Relaxed point defects in Al3STe2 (Cm)

Each is one defect in a periodic cell, named by the atoms that it adds and removes. Nearby atoms may have rearranged, and its site needn't be the most stable one. Unless it was free, the lattice is the bulk crystal's, which may come from another functional.

Te in place of one Al atom (Al23S8Te17, charge -1), loosely relaxed in r2SCAN+rVV10:
48
Lattice="0 11.7285 0 -5.6984 5.8642 8.5445 7.834 5.8642 8.4528" pbc="T T T"
Te -0.052 7.778 2.405
S -0.006 11.753 2.401
Te 0.005 3.94 2.47
S 4.728 11.18 5.536
Te 0.943 13.734 5.864
Te 4.389 7.628 5.978
Te -2.293 7.783 6.025
Te 1.041 9.771 5.959
Te -2.385 15.667 6.033
S -2.368 11.72 6.13
Te 4.341 15.637 6.072
S 1.045 5.853 6.166
Al 3.522 9.986 6.953
Al 6.392 11.58 6.975
Al -0.259 11.842 7.111
Al 0.063 7.647 7.227
Al -3.38 13.494 7.201
Al 0.024 15.749 7.191
Al 3.024 5.831 7.34
Al -3.7 5.873 7.26
Al -3.288 9.92 7.255
Te 4.207 13.534 7.857
Al 3.429 10.053 9.562
Al 6.474 11.704 9.552
Al 6.817 7.652 9.736
Al -0.29 11.777 9.685
Al 0.031 7.666 9.791
Al -3.319 9.948 9.815
Al -3.358 13.496 9.754
Al 0.017 15.875 9.774
Al 6.759 15.852 9.772
Al -3.683 17.627 9.823
Al 3.075 17.651 9.893
Al 3.477 13.75 10.281
S 4.47 11.74 10.809
Te 4.429 7.959 10.926
Te 1.098 9.849 10.902
S -2.301 11.748 10.87
S 1.018 17.633 10.937
Te -2.361 15.627 10.985
Te -2.305 7.826 11.073
Te 0.994 13.735 11.063
Te 4.535 15.885 11.29
Te 2.234 15.496 14.484
Te 2.061 19.529 14.488
S 2.099 11.687 14.618
Al 1.084 13.453 15.712
Al 1.068 21.668 15.75

Te in place of one Al atom (Al23S8Te17, charge -3), loosely relaxed in r2SCAN+rVV10:
48
Lattice="0 11.7285 0 -5.6984 5.8642 8.5445 7.834 5.8642 8.4528" pbc="T T T"
Te 0.005 3.97 2.328
Te 0.003 7.798 2.421
S -0.009 11.692 2.385
Te 0.546 13.737 5.412
S 4.718 11.346 5.572
Te 4.437 15.535 5.944
Te -2.282 7.797 6.031
Te 4.338 7.781 6.067
Te 1.08 9.8 6.102
Te -2.405 15.704 6.138
S 1.076 5.806 6.189
S -2.345 11.682 6.158
Al 6.32 11.746 7.023
Al 3.556 10.218 7.112
Al 0.106 15.627 7.131
Al 3.189 5.703 7.18
Al 0.089 7.608 7.238
Al -0.185 11.955 7.166
Al -3.356 13.456 7.209
Al -3.735 5.929 7.284
Al -3.235 9.923 7.309
Te 2.687 12.875 8.096
Al 6.371 11.771 9.615
Al 6.786 7.6 9.739
Al 3.519 10.068 9.66
Al -0.172 11.899 9.741
Al 0.136 15.677 9.744
Al 6.819 15.811 9.668
Al 3.148 17.542 9.735
Al 0.04 7.613 9.785
Al -3.227 9.952 9.849
Al -3.313 13.44 9.758
Al -3.673 17.647 9.827
Al 3.32 13.375 10.417
S 1.085 17.537 10.81
Te 1.122 9.812 10.86
S -2.273 11.744 10.925
Te -2.312 15.626 10.908
Te 4.442 7.803 10.976
Te -2.278 7.804 11.124
S 4.584 11.595 11.114
Te 4.512 15.646 11.065
Te 0.905 13.731 11.436
Te 2.111 19.555 14.477
S 2.101 11.772 14.603
Te 2.218 15.617 14.659
Al 1.012 21.709 15.632
Al 1.026 13.488 15.722

Te in place of one Al atom (Al23S8Te17, charge -5), loosely relaxed in r2SCAN+rVV10:
48
Lattice="0 11.7285 0 -5.6984 5.8642 8.5445 7.834 5.8642 8.4528" pbc="T T T"
Te 0.029 7.866 2.305
S 0.066 11.805 2.372
Te 0.054 3.952 2.522
Te 1.264 9.415 5.362
S 1.11 5.701 5.83
S -2.59 11.831 5.828
Te -2.407 7.91 5.887
Te 4.531 7.825 5.975
Te 4.417 15.6 6.037
Te 1.006 13.481 6.061
Te -2.33 15.668 6.056
S 4.377 11.7 6.157
Al 0.092 7.549 6.843
Al 3.042 5.911 7.096
Al 3.164 9.904 7.088
Al 0.179 15.711 7.06
Al -3.596 5.973 7.238
Al -3.02 10.172 7.246
Al -3.247 13.415 7.204
Al 6.423 11.646 7.251
Al 3.303 13.466 7.257
Te -0.257 10.512 8.289
Al 0.325 7.786 9.341
Al 2.481 9.277 9.477
Al 0.141 15.902 9.606
Al 2.908 18.006 9.606
Al 6.794 7.724 9.787
Al -3.245 10.081 9.79
Al 6.384 11.712 9.789
Al -3.241 13.506 9.777
Al 3.527 13.491 9.815
Al 6.773 15.938 9.754
Al -3.587 17.727 9.786
Al -0.225 11.573 10.58
Te -2.067 7.928 10.822
Te 4.372 15.83 10.819
S 0.992 17.644 10.775
Te -2.217 15.715 10.866
Te 4.435 7.945 10.955
S 4.535 11.893 10.998
Te 1.094 13.816 10.975
S -2.446 11.824 11.167
Te 1.397 10.019 11.779
Te 2.172 15.661 14.598
S 2.148 11.809 14.712
Te 2.076 19.572 14.727
Al 1.128 13.575 15.793
Al 1.072 21.776 15.767

Te in place of one Al atom (Al23S8Te17, charge -2, atomic moments summing to 0.6 μB), loosely relaxed in r2SCAN+rVV10:
48
Lattice="0 11.7285 0 -5.6984 5.8642 8.5445 7.834 5.8642 8.4528" pbc="T T T"
Te -0.069 7.807 2.359
S -0.021 11.713 2.362
Te 0.01 3.928 2.485
S 4.705 11.26 5.538
Te 4.437 4.065 5.666
Te 0.941 13.714 5.833
Te 1.055 9.798 6.016
Te -2.382 15.654 6.03
Te -2.29 7.801 6.05
Te 4.367 7.77 6.081
S 1.057 5.843 6.174
S -2.368 11.719 6.154
Al 3.529 10.134 7.039
Al 6.295 11.681 7.042
Al -0.264 11.863 7.143
Al 3.135 5.73 7.207
Al -3.708 5.865 7.245
Al 0.087 7.642 7.229
Al -3.383 13.499 7.209
Al 0.046 15.723 7.175
Al -3.312 9.931 7.272
Te 4.134 13.598 7.927
Al 3.482 10.084 9.631
Al 6.388 11.708 9.607
Al 6.836 7.647 9.728
Al -0.279 11.777 9.723
Al 6.663 15.846 9.708
Al 0.053 7.643 9.777
Al -3.326 9.94 9.827
Al -3.357 13.496 9.754
Al 0.048 15.804 9.758
Al 3.135 17.516 9.783
Al -3.691 17.589 9.8
Al 3.529 13.622 10.346
Te 4.42 7.871 10.864
Te 1.114 9.817 10.903
S -2.314 11.748 10.876
S 1.069 17.587 10.851
Te -2.301 7.787 11.038
S 4.51 11.651 11.03
Te -2.339 15.618 10.986
Te 1.008 13.699 11.124
Te 4.526 15.837 11.342
Te 2.202 15.574 14.527
Te 2.052 19.545 14.532
S 2.099 11.724 14.619
Al 1.094 13.495 15.711
Al 0.925 21.694 15.673

S in place of one Al atom (Al23S9Te16, charge +1), loosely relaxed in r2SCAN+rVV10:
48
Lattice="0 11.7285 0 -5.6984 5.8642 8.5445 7.834 5.8642 8.4528" pbc="T T T"
Te -0.018 3.935 2.432
S 0.013 11.754 2.392
Te -0.035 7.764 2.466
S 4.608 11.214 5.732
Te 4.516 7.488 5.812
Te 1.067 9.751 5.938
Te -2.295 7.769 5.971
Te -2.238 15.588 6.03
S -2.268 11.729 6.109
S 1.032 5.927 6.175
Te 1.171 13.827 6.211
Te 4.343 15.919 6.202
Al 3.511 9.819 7.031
Al -3.265 9.91 7.21
Al -0.253 11.666 7.246
Al -3.377 13.465 7.206
Al -3.589 5.842 7.277
Al 0.009 7.692 7.27
Al 2.94 6.037 7.439
S 3.348 13.715 7.425
Al 0.02 15.973 7.385
Al 6.524 11.729 9.519
Al 3.424 9.896 9.614
Al 6.813 7.634 9.71
Al -3.324 9.934 9.786
Al -0.302 11.716 9.79
Al -3.369 13.483 9.774
Al 3.325 13.663 9.761
Al 6.879 15.825 9.762
Al 0.02 7.675 9.86
Al -0.006 15.935 9.943
Al -3.629 17.612 9.854
Al 3.047 17.742 9.979
S 4.407 11.807 10.522
S -2.33 11.72 10.881
Te 4.467 15.691 10.936
Te 1.12 9.824 10.99
Te 1.038 13.717 10.981
Te -2.324 7.848 11.117
Te 4.514 7.928 11.06
Te -2.382 15.6 11.068
S 1.019 17.674 11.066
Te 2.257 15.516 14.41
Te 2.072 19.523 14.411
S 2.211 11.659 14.618
Al 0.759 17.427 15.497
Al 1.166 13.441 15.679
Al 1.209 21.652 15.755

S in place of one Al atom (Al23S9Te16, charge -1), loosely relaxed in r2SCAN+rVV10:
48
Lattice="0 11.7285 0 -5.6984 5.8642 8.5445 7.834 5.8642 8.4528" pbc="T T T"
Te -0.038 7.777 2.431
S 0.011 11.766 2.437
Te -0.006 3.933 2.461
S 4.554 11.31 5.6
Te 1.003 9.72 5.928
Te 4.39 7.578 5.974
Te -2.343 7.785 6.016
Te -2.372 15.637 6.009
S 1.034 5.837 6.14
S -2.382 11.725 6.083
Te 1.148 13.688 6.151
Te 4.351 15.544 6.295
Al 3.464 9.961 6.956
Al 6.233 11.721 7.001
Al -0.285 11.774 7.109
Al 0.025 7.618 7.219
Al -3.352 9.943 7.215
Al -3.39 13.479 7.195
Al 0.009 15.762 7.204
Al -3.683 5.851 7.267
Al 2.972 5.847 7.383
S 4.651 13.707 7.946
Al 3.418 10.025 9.563
Al 6.467 11.713 9.572
Al 6.822 7.634 9.732
Al -0.311 11.724 9.663
Al 0.022 7.654 9.793
Al -3.333 9.958 9.781
Al -3.356 13.486 9.755
Al -0.006 15.914 9.77
Al 6.8 15.865 9.795
Al -3.667 17.608 9.844
Al 3.552 13.691 9.91
Al 3.036 17.667 9.924
S 4.441 11.759 10.753
Te 1.097 13.719 10.842
Te 4.441 7.948 10.94
Te 1.088 9.829 10.917
S -2.303 11.734 10.869
Te -2.352 15.6 11.017
S 0.992 17.639 10.984
Te -2.32 7.851 11.066
Te 4.485 15.792 11.17
Te 2.129 15.579 14.494
Te 2.056 19.552 14.48
S 2.123 11.708 14.612
Al 1.092 13.469 15.706
Al 1.138 21.702 15.783

S in place of one Al atom (Al23S9Te16, charge -3), loosely relaxed in r2SCAN+rVV10:
48
Lattice="0 11.7285 0 -5.6984 5.8642 8.5445 7.834 5.8642 8.4528" pbc="T T T"
Te 0.009 3.987 2.335
Te 0.035 7.826 2.433
S 0.003 11.723 2.392
Te 0.717 13.785 5.521
S 4.67 11.528 5.658
Te -2.267 7.85 6.022
Te 4.372 7.887 6.028
Te 1.102 9.85 6.091
S -2.312 11.738 6.142
Te -2.37 15.755 6.124
S 1.093 5.888 6.154
Te 4.36 15.442 6.216
Al 6.373 11.788 7.014
Al 3.211 5.838 7.15
Al 0.14 15.724 7.124
Al 0.109 7.665 7.24
Al 3.472 10.507 7.239
Al -0.152 11.981 7.162
Al -3.324 13.507 7.201
Al -3.735 5.969 7.262
Al -3.228 9.98 7.283
S 2.51 12.513 8.233
Al 6.424 11.795 9.606
Al 6.88 15.833 9.644
Al 6.801 7.618 9.722
Al 3.555 9.988 9.726
Al -0.144 11.891 9.726
Al 0.136 15.769 9.737
Al 3.129 17.624 9.704
Al 0.057 7.647 9.795
Al -3.229 9.99 9.83
Al -3.289 13.482 9.756
Al -3.671 17.681 9.814
Al 3.265 13.322 10.092
Te 4.468 15.577 10.835
S 1.097 17.587 10.845
Te 1.128 9.823 10.909
S -2.245 11.771 10.902
Te -2.291 15.672 10.91
Te 4.49 7.787 11.038
S 4.569 11.683 11.022
Te -2.276 7.845 11.106
Te 0.966 13.768 11.321
Te 2.155 19.596 14.451
S 2.096 11.8 14.577
Te 2.223 15.65 14.625
Al 1.043 21.732 15.627
Al 1.016 13.523 15.697

S in place of one Al atom (Al23S9Te16, charge -5), loosely relaxed in r2SCAN+rVV10:
48
Lattice="0 11.7285 0 -5.6984 5.8642 8.5445 7.834 5.8642 8.4528" pbc="T T T"
Te 0.139 7.764 2.329
Te 0.022 3.805 2.587
S 0.133 11.643 2.593
S -1.313 13.038 5.215
S -3.684 11.232 5.816
Te 1.211 9.669 5.888
S 1.083 5.762 6.124
Te 4.364 7.701 6.073
Te 4.523 15.62 6.128
Te -2.242 7.939 6.169
S 4.516 11.71 6.155
Te -2.365 15.843 6.247
Te 1.371 13.638 6.528
Al -0.476 11.663 6.789
Al -3.045 13.186 6.763
Al 0.149 7.582 7.218
Al 3.484 9.949 7.245
Al 3.052 5.786 7.316
Al 6.499 11.625 7.345
Al 0.063 15.82 7.348
Al -3.682 6.077 7.382
Al 6.538 7.326 7.509
Al -2.623 10.303 7.512
Al 3.779 13.458 7.507
Al -3.087 13.197 9.488
Al 0.16 7.691 9.796
Al 3.368 10.019 9.812
Al 6.912 15.854 9.819
Al 6.429 11.665 9.878
Al 0.202 15.84 9.892
Al -3.614 17.633 9.909
Al 3.114 17.591 9.894
Al 6.733 7.473 10.031
Al -3.243 10.039 9.963
Al 3.539 13.525 10.026
Te 0.925 10.005 10.643
Te -2.271 15.526 10.827
S 1.097 17.667 11.009
Te -2.198 7.804 11.113
Te 4.314 7.892 11.104
S 4.452 11.675 11.083
S -2.412 11.769 11.081
Te 1.178 13.762 11.071
Te 4.601 15.708 11.101
S 2.128 11.768 14.72
Te 2.08 19.548 14.696
Te 1.971 15.309 15.196
Al 1.195 21.725 15.837

S in place of one Al atom (Al23S9Te16, charge -2, atomic moments summing to 0.5 μB), loosely relaxed in r2SCAN+rVV10:
48
Lattice="0 11.7285 0 -5.6984 5.8642 8.5445 7.834 5.8642 8.4528" pbc="T T T"
Te 0.017 3.979 2.413
S -0.014 11.759 2.381
Te 0.005 7.835 2.465
S 4.721 11.537 5.592
Te 0.898 13.778 5.758
Te -2.269 7.85 6.02
Te 1.068 9.833 6.034
S 1.081 5.883 6.139
Te 4.41 7.868 6.071
S -2.295 11.751 6.14
Te -2.35 15.72 6.064
Te 4.395 15.498 6.154
Al 3.527 10.311 7
Al 6.397 11.771 7.011
Al 3.173 5.81 7.172
Al -3.687 5.933 7.241
Al 0.102 7.661 7.232
Al -0.183 11.919 7.204
Al -3.329 13.515 7.206
Al 0.09 15.778 7.178
Al -3.243 9.989 7.27
S 2.669 12.181 8.319
Al 6.469 11.779 9.628
Al 6.814 7.664 9.709
Al 3.401 10.21 9.706
Al 6.878 15.847 9.652
Al 3.088 17.651 9.712
Al 0.038 7.674 9.797
Al -3.27 9.993 9.826
Al -0.26 11.828 9.778
Al -3.331 13.515 9.77
Al 0.077 15.844 9.775
Al -3.678 17.66 9.804
Al 3.331 13.336 10.086
Te 4.46 15.614 10.829
Te 4.44 7.893 10.891
S -2.313 11.783 10.927
S 1.075 17.634 10.878
Te 1.077 9.829 10.981
Te -2.323 15.676 10.968
Te -2.308 7.844 11.08
S 4.605 11.702 11.057
Te 0.98 13.757 11.213
Te 2.157 19.592 14.456
S 2.135 11.783 14.569
Te 2.236 15.656 14.562
Al 1.068 21.733 15.636
Al 1.111 13.53 15.689

S in place of one Al atom (Al23S9Te16, charge -4, atomic moments summing to 0.4 μB), relaxed in r2SCAN+rVV10:
48
Lattice="0 11.7285 0 -5.6984 5.8642 8.5445 7.834 5.8642 8.4528" pbc="T T T"
Te 0.056 7.806 2.402
S 0.068 11.709 2.355
Te 0.067 3.826 2.591
S -2.047 12.275 5.337
Te 1.158 9.705 5.869
Te 4.45 7.791 6.02
Te 4.482 15.666 5.981
S 1.038 5.884 6.146
S 4.498 11.752 6.142
Te -2.329 15.834 6.102
Te 1.142 13.661 6.203
Te -2.358 8.161 6.267
Al -0.522 11.616 6.837
Al -3.265 13.318 6.893
Al 3.088 5.862 7.21
Al 3.457 9.988 7.19
Al 0.058 7.676 7.281
Al 3.564 13.521 7.289
Al 0.042 15.855 7.289
Al -3.569 6.067 7.369
Al -2.144 10.162 8.195
S -4.025 11.573 8.219
Al 6.908 7.645 9.701
Al 3.351 9.975 9.745
Al 6.597 11.645 9.681
Al 6.877 15.818 9.699
Al -3.226 13.082 9.831
Al 3.486 13.525 9.825
Al 0.184 15.75 9.834
Al 3.15 17.567 9.768
Al 0.118 7.664 9.893
Al -3.526 17.578 9.916
Al -2.985 9.827 10.493
Te 1.076 13.515 10.748
S 4.534 11.693 10.802
Te 4.507 7.843 10.858
Te 1.054 9.83 10.93
Te -2.252 15.466 10.891
S 1.163 17.56 10.908
Te 4.568 15.673 11
S -2.379 11.76 11.429
Te -2.106 19.237 11.444
Te 2.006 15.609 14.217
Te 2.083 19.625 14.382
S 2.237 11.811 14.676
Al 1.186 13.639 15.672
Al 0.959 17.499 15.652
Al 1.191 21.739 15.684
